Relaxed point defects in AgIn5Se8 (P-42m)

Each is one defect in a periodic cell, named by the atoms that it adds and removes. Nearby atoms may have rearranged, and its site needn't be the most stable one. Unless it was free, the lattice is the bulk crystal's, which may come from another functional.

One Se vacancy (Ag4In20Se31, charge +2), relaxed in r2SCAN+rVV10:
55
Lattice="11.5992 0 0 0 11.5992 0 0 0 11.759" pbc="T T T"
Ag 5.709 5.706 0.014
Ag 0.013 5.84 0.108
Ag 5.838 11.595 0.087
Ag 11.376 11.351 0.62
Se 4.163 1.57 1.342
Se 1.62 4.151 1.333
Se 7.427 4.184 1.329
Se 7.466 9.952 1.329
Se 9.941 1.688 1.372
Se 4.223 7.397 1.368
Se 9.988 7.424 1.393
Se 1.7 9.889 1.366
In 5.778 2.903 2.815
In 2.897 5.785 2.839
In 11.591 2.94 2.894
In 8.662 5.818 2.88
In 0.009 8.685 2.913
In 5.834 8.705 2.867
In 2.9 11.581 2.894
In 8.692 11.596 2.867
Se 7.06 1.291 4.517
Se 4.505 4.497 4.528
Se 1.274 1.291 4.551
Se 10.254 4.513 4.577
Se 1.296 7.046 4.563
Se 7.087 7.11 4.581
Se 4.503 10.27 4.567
Se 10.283 10.3 4.577
In 2.9 2.883 5.775
In 8.614 2.91 5.802
In 2.941 8.604 5.81
In 8.691 8.697 5.878
Se 10.299 1.324 7.128
Se 4.611 1.397 7.113
Se 1.356 10.281 7.138
Se 7.113 4.52 7.239
Se 1.425 4.556 7.159
Se 4.554 7.077 7.215
Se 10.309 7.111 7.207
Se 7.12 10.294 7.246
In 11.207 3.332 8.48
In 3.357 11.224 8.453
In 8.693 0.054 8.897
In 5.822 2.968 8.949
In 8.656 5.905 8.911
In 0.02 8.712 8.883
In 5.86 8.661 8.917
In 2.951 5.858 8.951
Se 7.386 1.613 10.434
Se 4.072 4.1 10.429
Se 10 4.276 10.441
Se 1.579 7.416 10.427
Se 4.225 10.013 10.438
Se 10.125 10.143 10.371
Se 7.361 7.388 10.519

One Se vacancy (Ag4In20Se31, charge -2), relaxed in r2SCAN+rVV10:
55
Lattice="11.5992 0 0 0 11.5992 0 0 0 11.759" pbc="T T T"
Se 1.63 4.14 1.275
Se 4.214 7.395 1.311
Se 10.041 7.365 1.335
Se 7.451 10.004 1.34
Se 1.569 10.124 1.275
Se 4.278 1.579 1.403
Se 10.024 1.601 1.364
Se 7.405 4.177 1.362
In 2.879 5.791 2.802
In 5.798 8.726 2.823
In 11.585 8.765 2.819
In 2.882 0.041 2.892
In 8.663 0.053 2.905
In 0.011 2.937 2.859
In 8.711 5.8 2.864
In 5.802 2.948 2.955
Se 1.295 7.116 4.461
Se 7.112 7.138 4.518
Se 4.461 10.263 4.525
Se 10.283 10.306 4.539
Se 1.309 1.362 4.557
Se 7.137 1.373 4.625
Se 4.417 4.534 4.569
Se 10.309 4.506 4.556
In 2.87 8.663 5.889
In 8.713 8.703 5.887
In 2.876 2.934 5.991
In 8.814 2.887 6.007
Se 4.546 1.283 7.091
Se 7.141 4.52 7.18
Se 4.472 7.051 7.186
Se 10.306 7.081 7.151
Se 1.344 10.28 7.155
Se 7.08 10.257 7.189
Se 10.38 1.294 7.276
Se 1.202 4.184 7.514
In 8.704 0.02 8.797
In 5.792 2.866 8.765
In 2.823 5.732 8.84
In 0.039 8.714 8.778
In 8.726 5.811 8.922
In 5.689 8.728 8.909
In 2.661 0.376 9.047
In 0.291 2.342 9.73
Se 7.372 1.585 10.332
Se 4.19 4.131 10.342
Se 1.598 7.408 10.349
Se 4.136 10.123 10.321
Se 10.083 10.063 10.333
Se 10.015 4.203 10.361
Se 7.347 7.425 10.368
Ag 0.054 0.2 11.579
Ag 0.015 5.773 11.679
Ag 5.791 5.753 11.712
Ag 5.805 11.565 11.717

One Se vacancy (Ag4In20Se31, charge -1, atomic moments summing to 0.7 μB), relaxed in r2SCAN+rVV10:
55
Lattice="11.5992 0 0 0 11.5992 0 0 0 11.759" pbc="T T T"
Se 10.227 1.501 1.234
Se 1.568 10.15 1.23
Se 1.674 4.202 1.334
Se 10.038 7.384 1.344
Se 7.458 9.981 1.319
Se 4.251 1.594 1.369
Se 7.433 4.173 1.359
Se 4.23 7.396 1.379
In 8.769 0.038 2.783
In 0.028 2.936 2.831
In 0.022 8.779 2.793
In 2.879 0.04 2.865
In 5.801 2.934 2.913
In 2.919 5.809 2.904
In 8.704 5.819 2.868
In 5.81 8.763 2.863
Se 1.289 1.335 4.544
Se 7.191 1.325 4.509
Se 10.306 4.491 4.532
Se 7.104 7.137 4.538
Se 1.309 7.177 4.507
Se 4.465 10.325 4.545
Se 10.298 10.307 4.52
Se 4.438 4.452 4.628
In 8.77 2.876 5.93
In 2.88 8.74 5.923
In 8.712 8.714 5.869
In 2.843 2.866 5.998
Se 10.288 7.064 7.146
Se 10.333 1.289 7.243
Se 7.095 4.441 7.192
Se 4.457 7.068 7.18
Se 1.292 10.294 7.236
Se 7.082 10.276 7.185
Se 4.309 1.206 7.363
Se 1.195 4.28 7.44
In 8.675 0.011 8.832
In 11.552 8.683 8.821
In 5.73 2.849 8.851
In 2.828 5.775 8.871
In 8.703 5.756 8.877
In 5.735 8.708 8.883
In 2.541 0.147 9.282
In 0.156 2.523 9.371
Se 7.408 7.419 10.348
Se 7.349 1.574 10.371
Se 4.178 4.202 10.398
Se 9.967 4.174 10.415
Se 1.532 7.393 10.374
Se 4.165 9.987 10.419
Se 10.136 10.163 10.388
Ag 0.418 0.378 11.184
Ag 11.586 5.736 11.74
Ag 5.828 5.808 11.748
Ag 5.786 11.546 11.746

One In vacancy (Ag4In19Se32, charge -3), relaxed in r2SCAN+rVV10:
55
Lattice="11.5992 0 0 0 11.5992 0 0 0 11.759" pbc="T T T"
Ag 5.829 11.574 0.008
Ag 5.828 5.825 0.062
Ag 11.576 11.576 0.059
Se 1.599 4.206 1.348
Se 4.252 1.545 1.403
Se 10.007 1.619 1.374
Se 7.411 4.154 1.357
Se 4.186 7.399 1.371
Se 10.012 7.385 1.405
Se 1.643 9.99 1.359
Se 7.439 9.965 1.386
In 8.686 0.043 2.889
In 0.105 2.816 2.933
In 5.677 3.034 2.949
In 2.99 5.701 2.93
In 8.667 5.777 2.886
In 0.023 8.729 2.886
In 5.761 8.719 2.889
In 2.762 0.123 2.953
Se 7.098 1.355 4.541
Se 10.276 4.474 4.528
Se 1.329 7.122 4.528
Se 4.444 10.303 4.542
Se 1.336 1.389 4.636
Se 4.42 4.47 4.63
Se 7.094 7.121 4.565
Se 10.283 10.306 4.565
In 8.705 2.9 5.886
In 2.904 8.69 5.888
In 8.714 8.688 5.89
Se 4.493 1.314 7.118
Se 1.42 4.379 7.103
Se 10.311 1.311 7.19
Se 7.109 4.465 7.226
Se 4.49 7.084 7.195
Se 10.337 7.067 7.159
Se 1.342 10.293 7.223
Se 7.112 10.286 7.194
In 3.01 0.124 8.809
In 5.682 2.796 8.813
In 0.106 3.008 8.792
In 2.789 5.689 8.797
In 8.687 0.05 8.86
In 8.716 5.784 8.855
In 0.023 8.689 8.854
In 5.749 8.71 8.862
Se 7.386 7.398 10.345
Se 10.004 10.015 10.343
Se 1.534 1.549 10.368
Se 7.376 1.617 10.394
Se 10.017 4.192 10.369
Se 4.253 4.266 10.372
Se 1.61 7.384 10.37
Se 4.184 10.029 10.393
Ag 11.591 5.808 11.744

One interstitial Se atom (Ag4In20Se33, charge -2), loosely relaxed in r2SCAN+rVV10:
57
Lattice="11.5992 0 0 0 11.5992 0 0 0 11.759" pbc="T T T"
Ag 11.524 0.091 0.061
Ag 5.742 5.906 0.06
Se 9.898 1.718 1.293
Se 7.343 4.194 1.259
Se 4.097 7.516 1.29
Se 1.593 10.046 1.264
Se 10.109 7.272 1.437
Se 7.577 9.834 1.4
Se 3.31 2.483 1.491
Se 1.425 4.383 1.505
Se 5.175 0.607 1.718
In 2.762 0.129 2.832
In 5.649 3.036 2.822
In 8.643 0.095 2.856
In 8.543 5.816 2.861
In 5.721 8.763 2.859
In 11.561 8.848 2.858
In 11.451 2.879 2.969
In 2.927 5.965 2.961
Se 6.834 6.988 4.484
Se 10.406 10.563 4.484
Se 1.026 1.166 4.559
Se 7.091 1.448 4.553
Se 10.183 4.559 4.575
Se 4.628 4.774 4.552
Se 1.235 7.216 4.569
Se 4.347 10.3 4.562
In 8.771 8.625 5.539
In 2.943 2.854 5.588
In 8.675 2.924 5.938
In 2.864 8.718 5.944
Se 7.163 10.232 7.101
Se 4.521 1.277 7.204
Se 10.304 1.317 7.183
Se 1.336 4.455 7.164
Se 4.473 7.083 7.179
Se 10.315 7.088 7.227
Se 7.092 4.523 7.255
Se 1.27 10.305 7.262
In 0.003 2.945 8.833
In 2.847 5.781 8.832
In 5.83 8.728 8.773
In 8.661 11.559 8.782
In 2.923 0.047 8.866
In 5.75 2.876 8.862
In 8.725 5.845 8.887
In 11.549 8.671 8.897
Se 7.473 1.638 10.332
Se 4.157 9.915 10.33
Se 1.553 1.61 10.369
Se 9.939 4.148 10.4
Se 4.218 4.272 10.372
Se 1.648 7.445 10.401
Se 7.357 7.422 10.37
Se 9.999 10.064 10.383
Ag 6.182 11.209 11.236
Ag 11.531 5.858 11.455

One interstitial In atom (Ag4In21Se32, charge +3), relaxed in r2SCAN+rVV10:
57
Lattice="11.5992 0 0 0 11.5992 0 0 0 11.759" pbc="T T T"
In 2.853 2.891 0.032
Ag 5.941 5.909 0.319
Ag 11.428 11.4 0.358
Se 7.443 9.914 1.349
Se 4.407 1.335 1.44
Se 9.93 1.605 1.386
Se 7.479 4.117 1.353
Se 4.159 7.419 1.381
Se 9.947 7.401 1.421
Se 1.636 9.861 1.353
Se 1.323 4.432 1.467
In 8.66 5.794 2.929
In 5.806 8.697 2.899
In 11.557 8.681 2.931
In 8.657 11.55 2.904
In 11.458 2.829 2.997
In 5.876 2.957 2.952
In 2.931 5.896 2.992
In 2.785 11.468 2.954
Se 1.286 1.29 4.575
Se 7.068 1.276 4.583
Se 4.461 4.463 4.573
Se 10.25 4.49 4.627
Se 1.268 7.095 4.627
Se 7.06 7.094 4.595
Se 4.477 10.284 4.582
Se 10.262 10.288 4.593
In 2.888 2.863 5.908
In 8.662 2.861 5.915
In 2.893 8.687 5.912
In 8.676 8.676 5.911
Se 4.505 1.242 7.171
Se 10.295 1.247 7.173
Se 1.292 4.46 7.22
Se 7.061 4.479 7.198
Se 4.507 7.056 7.172
Se 10.295 7.06 7.191
Se 1.275 10.286 7.198
Se 7.076 10.279 7.221
In 5.859 2.793 8.812
In 11.455 2.948 8.818
In 2.801 5.904 8.815
In 2.957 11.486 8.815
In 8.659 5.806 8.869
In 5.788 8.667 8.88
In 11.546 8.694 8.876
In 8.688 11.567 8.884
Se 1.344 1.35 10.329
Se 4.391 4.402 10.325
Se 7.415 1.603 10.42
Se 9.908 4.162 10.419
Se 1.581 7.437 10.426
Se 7.359 7.367 10.41
Se 4.148 9.927 10.42
Se 9.987 9.998 10.415
Ag 11.362 5.976 11.52
Ag 5.949 11.399 11.552

One interstitial In atom (Ag4In21Se32, charge +1), relaxed in r2SCAN+rVV10:
57
Lattice="11.5992 0 0 0 11.5992 0 0 0 11.759" pbc="T T T"
Ag 5.694 5.693 0.057
Ag 11.399 11.393 0.207
In 1.946 1.91 0.738
Se 7.49 4.222 1.315
Se 9.948 1.6 1.426
Se 4.236 7.437 1.365
Se 9.962 7.442 1.41
Se 1.624 9.921 1.423
Se 7.462 9.927 1.351
Se 4.559 1.316 1.548
Se 1.329 4.549 1.48
In 5.942 2.988 2.905
In 8.686 5.835 2.91
In 2.951 5.914 2.931
In 5.837 8.712 2.898
In 11.596 8.652 2.942
In 8.642 11.575 2.91
In 11.518 2.908 2.998
In 2.872 11.519 3.025
Se 4.529 4.524 4.526
Se 7.066 1.307 4.587
Se 10.212 4.505 4.641
Se 1.294 7.061 4.627
Se 7.102 7.122 4.606
Se 4.499 10.222 4.639
Se 10.28 10.297 4.572
Se 1.339 1.364 4.651
In 2.972 2.949 5.908
In 8.601 2.901 5.925
In 2.934 8.587 5.936
In 8.709 8.712 5.912
Se 4.615 1.333 7.141
Se 10.265 1.299 7.095
Se 1.324 10.242 7.109
Se 1.388 4.608 7.156
Se 4.562 7.03 7.246
Se 10.305 7.089 7.203
Se 7.115 10.306 7.235
Se 7.052 4.521 7.261
In 11.507 3.047 8.636
In 3.007 11.548 8.675
In 8.735 0.038 8.871
In 5.798 2.911 8.945
In 8.669 5.857 8.898
In 0.015 8.728 8.851
In 5.82 8.701 8.896
In 2.928 5.816 8.959
Se 1.202 1.258 9.95
Se 9.993 4.189 10.339
Se 7.454 1.637 10.419
Se 1.627 7.474 10.41
Se 9.93 9.93 10.363
Se 4.157 10.017 10.353
Se 4.08 4.079 10.471
Se 7.297 7.332 10.46
Ag 11.4 6.019 11.508
Ag 5.959 11.448 11.546

Se in place of one Ag atom (Ag3In20Se33, charge +3), loosely relaxed in r2SCAN+rVV10:
56
Lattice="11.5992 0 0 0 11.5992 0 0 0 11.759" pbc="T T T"
Ag 0.016 5.788 0.014
Ag 5.812 11.581 0.013
Se 0.019 11.579 0.092
Se 10.014 1.587 1.249
Se 7.489 4.107 1.301
Se 1.669 4.193 1.313
Se 7.408 9.933 1.312
Se 1.643 9.957 1.303
Se 4.234 1.589 1.351
Se 4.155 7.445 1.353
Se 10.008 7.363 1.35
In 2.951 0.069 2.92
In 5.805 2.929 2.871
In 0.083 2.979 2.877
In 2.893 5.814 2.894
In 8.667 5.792 2.87
In 11.53 8.646 2.916
In 5.786 8.71 2.892
In 8.623 11.518 2.876
Se 1.262 1.296 4.539
Se 7.144 1.321 4.525
Se 10.276 4.456 4.525
Se 10.304 10.334 4.536
Se 4.493 4.503 4.553
Se 1.306 7.139 4.566
Se 7.097 7.109 4.552
Se 4.459 10.293 4.567
In 2.889 2.902 5.863
In 8.741 2.857 5.927
In 2.867 8.731 5.946
In 8.699 8.709 5.865
Se 10.355 1.244 7.246
Se 4.494 1.287 7.158
Se 1.293 4.498 7.182
Se 7.113 4.487 7.175
Se 4.51 7.088 7.16
Se 10.315 7.105 7.16
Se 7.102 10.305 7.182
Se 1.262 10.337 7.283
In 5.796 2.901 8.836
In 2.881 5.837 8.842
In 8.7 5.805 8.837
In 5.761 8.718 8.842
In 2.945 0.028 8.892
In 8.634 0.02 8.878
In 11.578 2.965 8.88
In 11.575 8.656 8.894
Se 7.359 1.609 10.404
Se 4.143 4.172 10.367
Se 9.987 4.239 10.405
Se 1.584 7.396 10.41
Se 7.424 7.455 10.368
Se 4.2 10.015 10.408
Se 1.728 1.781 10.491
Se 9.821 9.872 10.493
Ag 5.796 5.802 11.734

Se in place of one Ag atom (Ag3In20Se33, charge +1), relaxed in r2SCAN+rVV10:
56
Lattice="11.5992 0 0 0 11.5992 0 0 0 11.759" pbc="T T T"
Se 0.561 0.365 0.596
Se 7.484 4.082 1.288
Se 1.646 4.197 1.318
Se 4.222 7.385 1.334
Se 9.996 7.382 1.348
Se 7.429 9.943 1.273
Se 4.191 1.543 1.369
Se 10.085 1.571 1.352
Se 1.694 9.849 1.558
In 5.788 2.906 2.825
In 8.649 5.782 2.827
In 5.795 8.724 2.848
In 0.062 2.998 2.916
In 2.912 5.809 2.865
In 8.654 11.504 2.863
In 2.948 0.032 3.003
In 11.516 8.58 2.993
Se 7.136 1.32 4.487
Se 4.49 4.471 4.533
Se 10.25 4.526 4.537
Se 7.068 7.088 4.509
Se 1.273 1.333 4.578
Se 1.337 7.058 4.605
Se 4.545 10.269 4.609
Se 10.247 10.271 4.576
In 2.886 2.922 5.901
In 8.686 2.911 5.871
In 2.928 8.682 5.916
In 8.627 8.659 5.895
Se 10.263 1.263 7.118
Se 10.276 7.073 7.143
Se 4.48 1.293 7.171
Se 1.269 4.504 7.194
Se 7.076 4.496 7.178
Se 4.506 7.043 7.192
Se 1.287 10.279 7.164
Se 7.011 10.27 7.151
In 11.473 2.896 8.797
In 11.489 8.715 8.847
In 2.862 11.578 8.836
In 8.617 11.561 8.809
In 5.757 2.915 8.861
In 2.847 5.824 8.885
In 8.658 5.815 8.857
In 5.744 8.687 8.877
Se 7.361 1.593 10.338
Se 1.657 1.771 10.311
Se 10.046 10.161 10.33
Se 4.188 4.239 10.395
Se 9.975 4.228 10.377
Se 1.521 7.433 10.358
Se 7.402 7.442 10.384
Se 4.161 10.026 10.392
Ag 5.864 5.787 11.725
Ag 5.806 11.597 11.741
Ag 11.598 5.795 11.754

Se in place of one Ag atom (Ag3In20Se33, charge +2, atomic moments summing to 0.7 μB), relaxed in r2SCAN+rVV10:
56
Lattice="11.5992 0 0 0 11.5992 0 0 0 11.759" pbc="T T T"
Ag 5.87 5.823 0.008
Ag 11.586 5.786 0.017
Ag 5.786 11.596 0.018
Se 0.383 0.236 0.452
Se 10.047 1.569 1.346
Se 7.485 4.092 1.291
Se 1.643 4.181 1.31
Se 4.192 7.418 1.337
Se 7.406 9.946 1.301
Se 4.169 1.564 1.359
Se 9.985 7.376 1.356
Se 1.652 9.883 1.494
In 5.785 2.904 2.827
In 0.061 2.992 2.91
In 2.908 5.798 2.858
In 8.649 5.779 2.85
In 5.785 8.714 2.874
In 8.642 11.498 2.886
In 2.95 0.032 2.985
In 11.507 8.583 2.984
Se 7.129 1.321 4.499
Se 4.504 4.489 4.526
Se 10.257 4.501 4.543
Se 7.072 7.091 4.53
Se 1.276 1.327 4.57
Se 1.337 7.075 4.586
Se 4.511 10.277 4.607
Se 10.269 10.286 4.575
In 2.904 2.925 5.878
In 8.701 2.886 5.888
In 2.904 8.691 5.93
In 8.649 8.672 5.884
Se 10.299 7.081 7.138
Se 4.51 1.304 7.152
Se 10.3 1.251 7.164
Se 1.298 4.528 7.168
Se 7.096 4.497 7.175
Se 4.517 7.063 7.179
Se 1.273 10.302 7.204
Se 7.051 10.293 7.158
In 2.909 0.01 8.828
In 11.527 2.945 8.791
In 8.693 5.811 8.836
In 8.632 11.594 8.834
In 5.785 2.916 8.853
In 2.866 5.841 8.868
In 5.748 8.718 8.854
In 11.542 8.685 8.852
Se 1.688 1.785 10.312
Se 7.356 1.586 10.374
Se 9.983 4.224 10.373
Se 4.224 4.268 10.384
Se 1.538 7.413 10.389
Se 7.427 7.465 10.367
Se 9.862 9.927 10.378
Se 4.17 10.029 10.389

Se in place of one In atom (Ag4In19Se33, charge +1), loosely relaxed in r2SCAN+rVV10:
56
Lattice="11.5992 0 0 0 11.5992 0 0 0 11.759" pbc="T T T"
Ag 5.717 0.025 0.041
Ag 5.882 5.791 -0.001
Se 10.042 1.693 1.25
Se 1.29 4.168 1.338
Se 7.393 9.99 1.309
Se 4.137 1.646 1.395
Se 7.481 4.151 1.355
Se 4.178 7.272 1.369
Se 9.987 7.41 1.394
Se 1.652 10.023 1.364
Se 11.534 2.79 2.778
In 5.78 8.662 2.847
In 8.651 0.006 2.851
In 5.787 2.938 2.855
In 2.817 5.746 2.919
In 8.718 5.786 2.914
In 0.013 8.743 2.854
In 2.901 0.026 2.955
Se 7.124 1.352 4.526
Se 10.279 10.346 4.514
Se 4.444 4.481 4.554
Se 10.308 4.524 4.626
Se 1.277 7.138 4.56
Se 7.111 7.115 4.558
Se 4.523 10.251 4.553
Se 1.377 1.192 4.749
In 2.941 2.848 5.948
In 8.711 2.905 5.917
In 2.915 8.694 5.897
In 8.703 8.726 5.86
Se 4.587 1.277 7.238
Se 10.311 1.267 7.179
Se 1.343 4.502 7.201
Se 7.073 4.481 7.201
Se 4.526 7.079 7.178
Se 10.32 7.11 7.153
Se 1.312 10.29 7.219
Se 7.116 10.305 7.207
In 11.585 2.917 8.834
In 8.67 5.846 8.822
In 2.915 0.02 8.882
In 8.695 0.015 8.885
In 5.824 2.898 8.943
In 2.926 5.805 8.879
In 0.008 8.703 8.893
In 5.773 8.718 8.868
Se 9.955 4.215 10.326
Se 1.592 1.641 10.369
Se 4.219 4.228 10.431
Se 1.615 7.396 10.417
Se 7.399 7.431 10.377
Se 4.178 10.002 10.408
Se 10.003 10.019 10.421
Se 7.405 1.566 10.465
Ag 11.48 5.898 11.623
Ag 0.045 11.591 11.716

Ag in place of one Se atom (Ag5In20Se31, charge +1), loosely relaxed in r2SCAN+rVV10:
56
Lattice="11.5992 0 0 0 11.5992 0 0 0 11.759" pbc="T T T"
Ag 5.851 5.852 0.065
Se 10.183 1.482 1.195
Se 1.528 10.1 1.201
Se 4.254 1.49 1.312
Se 7.43 4.151 1.322
Se 1.529 4.264 1.313
Se 7.449 9.913 1.299
Se 4.187 7.396 1.365
Se 9.972 7.388 1.363
In 8.757 11.574 2.749
In 11.566 2.886 2.826
In 11.587 8.749 2.802
In 2.832 11.573 2.841
In 5.79 2.925 2.861
In 2.906 5.803 2.9
In 8.671 5.791 2.881
In 5.794 8.728 2.868
Se 1.261 1.295 4.507
Se 7.196 1.303 4.455
Se 10.303 4.47 4.524
Se 1.303 7.185 4.528
Se 4.456 10.334 4.522
Se 10.285 10.3 4.526
Se 4.413 4.405 4.586
Se 7.073 7.109 4.555
In 2.816 2.821 5.948
In 8.775 2.842 5.905
In 8.69 8.699 5.857
In 2.874 8.774 5.926
Se 7.1 4.416 7.167
Se 4.456 7.073 7.152
Se 10.301 7.078 7.151
Se 7.087 10.288 7.191
Se 10.359 1.257 7.265
Se 1.288 10.347 7.295
Se 4.281 1.175 7.36
Se 1.193 4.293 7.377
In 5.768 2.808 8.809
In 8.715 5.736 8.841
In 2.799 5.815 8.812
In 11.543 8.688 8.849
In 5.724 8.712 8.853
In 8.674 11.585 8.862
In 0.13 2.613 9.241
In 2.613 0.132 9.259
Se 4.205 4.231 10.332
Se 7.396 7.396 10.317
Se 7.324 1.544 10.387
Se 9.92 4.076 10.417
Se 1.512 7.36 10.385
Se 4.084 9.931 10.433
Se 10.175 10.197 10.434
Ag 2.408 2.365 11.102
Ag 0.436 0.393 11.194
Ag 11.419 5.801 11.639
Ag 5.811 11.424 11.683

Ag in place of one Se atom (Ag5In20Se31, charge -1), relaxed in r2SCAN+rVV10:
56
Lattice="11.5992 0 0 0 11.5992 0 0 0 11.759" pbc="T T T"
Ag 5.83 5.804 0.061
Se 1.516 10.121 1.237
Se 10.166 1.44 1.261
Se 1.561 4.197 1.301
Se 4.259 1.499 1.355
Se 7.401 4.123 1.369
Se 4.181 7.371 1.367
Se 9.987 7.382 1.363
Se 7.443 9.965 1.354
In 8.7 0.036 2.843
In 11.556 2.881 2.831
In 5.776 8.727 2.85
In 11.565 8.778 2.815
In 5.751 2.931 2.932
In 2.852 5.798 2.888
In 8.669 5.791 2.869
In 2.832 11.583 2.872
Se 1.268 1.318 4.536
Se 10.284 4.475 4.526
Se 7.084 7.124 4.543
Se 1.264 7.171 4.508
Se 4.451 10.296 4.532
Se 7.127 1.324 4.563
Se 4.381 4.454 4.605
Se 10.285 10.322 4.559
In 8.761 2.867 5.945
In 2.841 8.736 5.914
In 8.71 8.704 5.855
In 2.826 2.843 5.999
Se 7.081 4.48 7.142
Se 4.452 7.053 7.138
Se 4.423 1.202 7.221
Se 10.308 7.095 7.157
Se 7.109 10.266 7.201
Se 10.358 1.353 7.31
Se 1.38 10.341 7.294
Se 1.173 4.284 7.409
In 5.782 2.815 8.749
In 8.706 0.01 8.841
In 2.792 5.792 8.798
In 8.661 5.819 8.829
In 5.753 8.663 8.85
In 11.597 8.727 8.817
In 2.779 0.127 9.327
In 0.048 2.71 9.526
Se 4.219 4.205 10.307
Se 7.35 1.583 10.355
Se 1.548 7.383 10.367
Se 7.375 7.398 10.363
Se 10.182 10.189 10.409
Se 9.791 4.286 10.47
Se 4.242 9.844 10.462
Ag 2.396 2.346 11.036
Ag 0.423 0.4 11.162
Ag 11.523 5.807 11.675
Ag 5.842 11.494 11.668

Ag in place of one Se atom (Ag5In20Se31, charge -3), relaxed in r2SCAN+rVV10:
56
Lattice="11.5992 0 0 0 11.5992 0 0 0 11.759" pbc="T T T"
Ag 0.037 5.771 0.068
Ag 5.819 5.848 0.066
Ag 5.752 11.572 0.102
Ag 11.565 11.57 0.134
Se 9.903 1.652 1.227
Se 9.982 7.418 1.328
Se 1.708 9.969 1.258
Se 7.395 4.2 1.383
Se 7.378 9.904 1.359
Se 4.172 1.53 1.46
Se 1.466 4.08 1.49
Se 4.151 7.314 1.461
In 8.655 0.052 2.746
In 0.08 8.717 2.737
In 5.711 2.95 2.888
In 2.853 5.643 2.941
In 8.693 5.832 2.888
In 5.73 8.704 2.942
In 2.511 0.198 3.094
In 11.575 2.507 3.111
Se 10.311 10.315 4.43
Se 7.139 1.345 4.519
Se 10.271 4.552 4.499
Se 1.292 7.152 4.529
Se 4.463 10.304 4.53
Se 7.124 7.137 4.583
Se 4.404 4.396 4.65
Ag 0.717 0.835 5.061
In 2.7 2.491 5.812
In 8.73 2.972 5.805
In 2.956 8.694 5.827
In 8.767 8.714 5.85
Se 10.384 1.386 7.098
Se 7.137 4.492 7.239
Se 1.453 4.571 7.235
Se 4.511 7.108 7.211
Se 10.384 7.115 7.157
Se 1.388 10.331 7.177
Se 7.205 10.314 7.181
Se 4.75 1.27 7.283
In 3.038 0.089 8.847
In 0.108 3.012 8.799
In 8.757 5.845 8.838
In 5.839 8.751 8.816
In 8.752 0.133 8.878
In 0.023 8.747 8.877
In 5.81 2.941 8.962
In 2.885 5.869 8.959
Se 1.535 1.532 10.34
Se 10.044 4.227 10.344
Se 7.385 7.392 10.354
Se 4.226 9.991 10.37
Se 9.993 10.031 10.362
Se 7.354 1.587 10.485
Se 4.204 4.248 10.465
Se 1.576 7.482 10.482

Ag in place of one Se atom (Ag5In20Se31, charge -2, atomic moments summing to 0.6 μB), relaxed in r2SCAN+rVV10:
56
Lattice="11.5992 0 0 0 11.5992 0 0 0 11.759" pbc="T T T"
Ag 0.049 5.772 0.068
Ag 5.844 5.837 0.065
Ag 5.782 11.582 0.087
Ag 11.573 11.558 0.13
Se 1.68 9.874 1.184
Se 9.967 1.641 1.304
Se 4.166 1.505 1.449
Se 7.371 4.156 1.416
Se 9.97 7.365 1.35
Se 7.409 9.925 1.36
Se 1.546 4.105 1.457
Se 4.194 7.324 1.458
In 0.062 8.689 2.739
In 8.649 0.055 2.79
In 5.676 2.919 2.922
In 8.709 5.763 2.911
In 5.753 8.732 2.937
In 2.466 0.109 2.961
In 2.884 5.691 2.953
In 0.135 2.528 3.055
Se 10.332 10.323 4.436
Se 10.333 4.457 4.499
Se 1.295 7.154 4.539
Se 4.422 10.339 4.497
Se 7.126 1.335 4.553
Se 7.144 7.139 4.575
Se 4.369 4.389 4.679
Ag 0.792 0.766 5.061
In 8.729 2.952 5.832
In 2.957 8.708 5.828
In 2.572 2.641 5.868
In 8.762 8.732 5.857
Se 10.384 1.373 7.138
Se 4.621 1.343 7.235
Se 7.143 4.507 7.221
Se 4.525 7.112 7.19
Se 10.368 7.123 7.152
Se 1.385 10.34 7.174
Se 7.161 10.332 7.153
Se 1.371 4.643 7.299
In 8.725 0.095 8.844
In 8.75 5.843 8.848
In 5.836 8.749 8.818
In 3.009 0.098 8.86
In 5.802 2.944 8.924
In 0.078 3.017 8.856
In 0.016 8.741 8.868
In 2.92 5.891 8.964
Se 9.993 10.049 10.343
Se 1.536 1.551 10.374
Se 7.38 1.592 10.434
Se 10.014 4.235 10.387
Se 7.387 7.405 10.356
Se 4.235 10.015 10.361
Se 4.224 4.256 10.455
Se 1.574 7.483 10.471

Ag in place of one In atom (Ag5In19Se32, charge -2), relaxed in r2SCAN+rVV10:
56
Lattice="11.5992 0 0 0 11.5992 0 0 0 11.759" pbc="T T T"
Ag 0.002 5.798 0.008
Ag -0.001 11.583 0.044
Ag 5.815 11.585 0.02
Ag 5.823 5.804 0.051
Se 7.436 4.154 1.342
Se 1.644 9.965 1.34
Se 4.236 1.566 1.402
Se 10.001 1.597 1.369
Se 1.609 4.181 1.358
Se 4.195 7.391 1.368
Se 10.013 7.384 1.393
Se 7.43 9.965 1.37
In 8.681 0.021 2.887
In 2.803 0.065 2.917
In 0.061 2.833 2.914
In 5.737 2.997 2.92
In 2.959 5.731 2.912
In 8.678 5.78 2.881
In 0.019 8.721 2.878
In 5.772 8.712 2.884
Se 10.283 4.476 4.539
Se 1.322 7.116 4.537
Se 4.459 10.298 4.548
Se 1.263 1.283 4.585
Se 7.097 1.338 4.551
Se 4.512 4.536 4.583
Se 7.104 7.12 4.561
Se 10.275 10.29 4.562
Ag 2.898 2.895 5.889
In 8.707 2.895 5.886
In 2.904 8.689 5.886
In 8.71 8.684 5.9
Se 4.552 1.246 7.153
Se 10.317 1.306 7.189
Se 1.285 4.517 7.182
Se 7.112 4.47 7.219
Se 4.496 7.082 7.189
Se 10.328 7.069 7.169
Se 1.326 10.285 7.216
Se 7.111 10.288 7.198
In 2.97 0.077 8.826
In 5.72 2.823 8.831
In 0.05 2.98 8.839
In 2.824 5.748 8.838
In 8.694 0.038 8.865
In 8.707 5.791 8.868
In 0.009 8.688 8.869
In 5.761 8.707 8.867
Se 1.558 1.57 10.37
Se 7.378 1.607 10.394
Se 4.235 4.246 10.373
Se 9.995 4.203 10.4
Se 1.599 7.401 10.399
Se 7.38 7.397 10.364
Se 4.191 10.023 10.394
Se 10.006 10.021 10.363
